Relaxed structures from a DFT study of Ga on Si's site next to interstitial F in Si (Fd-3m)

They can include metastable forms, forms that only their symmetry keeps from distorting, and reference structures, such as a clean host or a free molecule. Many lattices were held, and may come from another functional. Learned potentials proposed many of the starting structures, and made any amorphous part.

A supercell with the defect (1 F, 1 Ga and 63 Si atoms), relaxed in r2SCAN:
65
Lattice="10.8884 0 0 0 0 10.8885 0 -10.8885 0" pbc="T T T"
Si 8.888 -2.031 0.634
Si 0.672 -10.212 0.689
Si 6.135 -10.198 0.656
Si 3.405 -7.477 0.687
Si 8.854 -7.499 0.672
Si 0.693 -4.768 0.671
Si 6.122 -4.789 0.654
Si 3.385 -2.043 0.652
Si 7.57 -0.626 1.942
Si 4.784 -8.839 2.031
Si 7.501 -6.135 2.027
Si 4.695 -3.47 1.961
Si 10.221 -3.408 2.021
Si 2.039 -0.695 2.037
Si 10.207 -8.849 2.052
Si 2.039 -6.127 2.052
Ga 6.52 -2.442 2.99
Si 3.392 -10.191 3.378
Si 8.842 -10.207 3.402
Si 0.711 -7.522 3.397
Si 6.126 -7.474 3.398
Si 8.954 -4.867 3.385
Si 3.391 -4.766 3.408
Si 0.669 -2.042 3.399
F 5.658 -1.454 4.494
Si 2.052 -8.853 4.776
Si 7.471 -8.837 4.76
Si 10.274 -6.185 4.768
Si 4.766 -6.115 4.758
Si 7.633 -3.549 4.752
Si 2.029 -3.389 4.762
Si 10.201 -0.678 4.757
Si 4.509 -0.415 5.086
Si 0.66 -10.201 6.128
Si 3.394 -7.459 6.128
Si 8.836 -7.479 6.122
Si 0.671 -4.753 6.128
Si 6.134 -4.752 6.101
Si 8.832 -2.046 6.101
Si 6.098 -10.066 6.246
Si 3.28 -2.029 6.226
Si 10.195 -8.835 7.483
Si 2.033 -6.105 7.485
Si 7.475 -6.106 7.478
Si 4.766 -3.381 7.468
Si 10.191 -3.382 7.479
Si 7.463 -0.676 7.468
Si 4.729 -8.751 7.57
Si 1.97 -0.652 7.551
Si 8.846 -10.221 8.833
Si 0.676 -7.48 8.846
Si 3.414 -4.757 8.834
Si 8.842 -4.758 8.841
Si 6.118 -2.034 8.845
Si 3.383 -10.191 8.873
Si 6.143 -7.449 8.874
Si 0.654 -2.051 8.859
Si 2.028 -8.833 10.228
Si 7.494 -8.845 10.19
Si 4.768 -6.124 10.199
Si 10.206 -6.119 10.202
Si 2.038 -3.401 10.184
Si 7.486 -3.395 10.201
Si 4.761 -0.672 10.204
Si 10.225 -0.679 10.188

A supercell with the defect (1 F, 1 Ga and 63 Si atoms), relaxed in HSE06:
65
Lattice="10.8884 0 0 0 0 10.8885 0 -10.8885 0" pbc="T T T"
Si 8.904 -2.035 0.62
Si 0.67 -10.213 0.692
Si 6.135 -10.204 0.659
Si 3.406 -7.483 0.687
Si 8.85 -7.499 0.677
Si 0.692 -4.771 0.672
Si 6.118 -4.79 0.656
Si 3.381 -2.043 0.656
Si 7.588 -0.636 1.923
Si 4.783 -8.845 2.035
Si 2.039 -6.132 2.048
Si 7.496 -6.135 2.031
Si 4.686 -3.476 1.961
Si 10.22 -3.411 2.024
Si 2.036 -0.694 2.041
Si 10.202 -8.851 2.054
Ga 6.525 -2.451 2.983
Si 3.373 -10.178 3.386
Si 8.839 -10.213 3.402
Si 0.702 -7.517 3.396
Si 6.124 -7.479 3.402
Si 8.943 -4.861 3.391
Si 3.387 -4.777 3.408
Si 0.667 -2.045 3.402
F 5.701 -1.334 4.415
Si 2.039 -8.841 4.779
Si 7.47 -8.843 4.764
Si 10.267 -6.181 4.768
Si 4.765 -6.12 4.76
Si 7.623 -3.545 4.764
Si 2.03 -3.395 4.759
Si 10.2 -0.681 4.759
Si 4.513 -0.399 5.082
Si 0.659 -10.205 6.129
Si 3.39 -7.459 6.133
Si 8.838 -7.485 6.123
Si 0.668 -4.754 6.129
Si 6.132 -4.762 6.109
Si 8.831 -2.046 6.108
Si 3.304 -2.04 6.207
Si 6.096 -10.06 6.262
Si 10.195 -8.839 7.486
Si 2.029 -6.105 7.489
Si 7.478 -6.113 7.48
Si 4.77 -3.389 7.473
Si 10.191 -3.383 7.48
Si 1.987 -0.658 7.533
Si 7.462 -0.676 7.475
Si 4.726 -8.746 7.58
Si 8.844 -10.221 8.838
Si 0.674 -7.483 8.849
Si 3.411 -4.759 8.838
Si 8.842 -4.762 8.842
Si 0.665 -2.05 8.847
Si 6.118 -2.038 8.849
Si 3.383 -10.196 8.873
Si 6.143 -7.448 8.88
Si 2.028 -8.837 10.228
Si 7.491 -8.845 10.195
Si 4.767 -6.124 10.202
Si 10.205 -6.122 10.206
Si 2.036 -3.4 10.186
Si 7.488 -3.399 10.202
Si 4.76 -0.676 10.206
Si 10.237 -0.678 10.178

A supercell with the defect (1 F, 1 Ga and 63 Si atoms), relaxed in PBEsol:
65
Lattice="10.8884 0 0 0 0 10.8885 0 -10.8885 0" pbc="T T T"
Si 3.373 -2.039 0.646
Si 8.893 -2.03 0.625
Si 0.663 -10.208 0.694
Si 6.134 -10.197 0.652
Si 3.401 -7.478 0.684
Si 8.85 -7.499 0.675
Si 0.692 -4.768 0.669
Si 6.113 -4.772 0.673
Si 7.572 -0.63 1.931
Si 4.786 -8.834 2.025
Si 2.032 -6.134 2.049
Si 7.497 -6.131 2.027
Si 4.668 -3.458 1.979
Si 10.217 -3.406 2.018
Si 2.032 -0.695 2.034
Si 10.195 -8.851 2.059
Ga 6.519 -2.45 2.978
Si 3.405 -10.202 3.366
Si 8.833 -10.214 3.405
Si 0.716 -7.536 3.399
Si 6.126 -7.474 3.399
Si 8.963 -4.876 3.381
Si 3.378 -4.781 3.413
Si 0.665 -2.043 3.399
F 5.773 -1.381 4.518
Si 7.633 -3.557 4.745
Si 2.066 -8.867 4.774
Si 7.465 -8.841 4.763
Si 10.281 -6.194 4.771
Si 4.765 -6.119 4.76
Si 2.021 -3.398 4.759
Si 10.199 -0.681 4.758
Si 4.523 -0.41 5.086
Si 0.66 -10.203 6.125
Si 3.39 -7.459 6.129
Si 8.833 -7.481 6.121
Si 0.661 -4.751 6.133
Si 6.133 -4.754 6.1
Si 8.82 -2.044 6.098
Si 3.293 -2.043 6.205
Si 6.09 -10.044 6.269
Si 10.194 -8.835 7.481
Si 2.028 -6.104 7.485
Si 7.474 -6.106 7.476
Si 4.77 -3.384 7.466
Si 10.178 -3.377 7.48
Si 1.981 -0.656 7.534
Si 7.456 -0.673 7.466
Si 4.719 -8.732 7.593
Si 8.849 -10.228 8.829
Si 0.674 -7.482 8.846
Si 3.418 -4.761 8.83
Si 8.837 -4.76 8.844
Si 0.66 -2.053 8.847
Si 6.117 -2.035 8.846
Si 3.379 -10.197 8.872
Si 6.15 -7.439 8.888
Si 7.5 -8.85 10.189
Si 2.023 -8.837 10.228
Si 4.769 -6.116 10.21
Si 10.204 -6.121 10.204
Si 2.038 -3.406 10.175
Si 7.482 -3.396 10.205
Si 4.76 -0.674 10.204
Si 10.234 -0.679 10.181

A supercell with the defect (1 F, 1 Ga and 63 Si atoms), relaxed in RPBE:
65
Lattice="10.8884 0 0 0 0 10.8885 0 -10.8885 0" pbc="T T T"
Si 3.378 -2.041 0.648
Si 8.893 -2.028 0.626
Si 0.668 -10.21 0.692
Si 6.133 -10.195 0.652
Si 3.403 -7.476 0.686
Si 8.852 -7.499 0.674
Si 0.691 -4.768 0.671
Si 6.116 -4.785 0.659
Si 7.579 -0.617 1.928
Si 4.784 -8.836 2.029
Si 7.498 -6.133 2.027
Si 4.674 -3.473 1.962
Si 10.217 -3.406 2.02
Si 2.035 -0.695 2.036
Si 10.202 -8.85 2.056
Si 2.036 -6.129 2.051
Ga 6.539 -2.465 2.959
Si 3.397 -10.196 3.371
Si 8.839 -10.207 3.405
Si 0.717 -7.53 3.397
Si 6.125 -7.474 3.399
Si 8.961 -4.875 3.383
Si 3.382 -4.773 3.413
Si 0.665 -2.042 3.399
F 5.722 -1.422 4.517
Si 2.06 -8.86 4.776
Si 7.467 -8.838 4.763
Si 10.28 -6.193 4.77
Si 4.765 -6.117 4.759
Si 7.64 -3.561 4.756
Si 2.023 -3.393 4.762
Si 10.199 -0.68 4.759
Si 4.509 -0.407 5.092
Si 0.659 -10.201 6.126
Si 3.392 -7.458 6.129
Si 8.834 -7.479 6.122
Si 0.665 -4.752 6.131
Si 6.131 -4.753 6.102
Si 8.827 -2.045 6.102
Si 3.281 -2.035 6.219
Si 6.094 -10.051 6.261
Si 10.194 -8.834 7.482
Si 2.03 -6.104 7.486
Si 7.474 -6.105 7.477
Si 4.765 -3.382 7.468
Si 10.184 -3.381 7.48
Si 1.973 -0.652 7.545
Si 7.46 -0.673 7.468
Si 4.723 -8.739 7.583
Si 8.848 -10.223 8.832
Si 0.674 -7.48 8.846
Si 3.416 -4.759 8.832
Si 8.839 -4.758 8.843
Si 6.116 -2.034 8.845
Si 3.381 -10.192 8.873
Si 6.15 -7.444 8.88
Si 0.657 -2.055 8.852
Si 2.025 -8.833 10.229
Si 7.497 -8.847 10.19
Si 4.767 -6.123 10.202
Si 10.204 -6.12 10.204
Si 2.037 -3.404 10.18
Si 7.482 -3.395 10.203
Si 4.76 -0.673 10.204
Si 10.233 -0.678 10.182
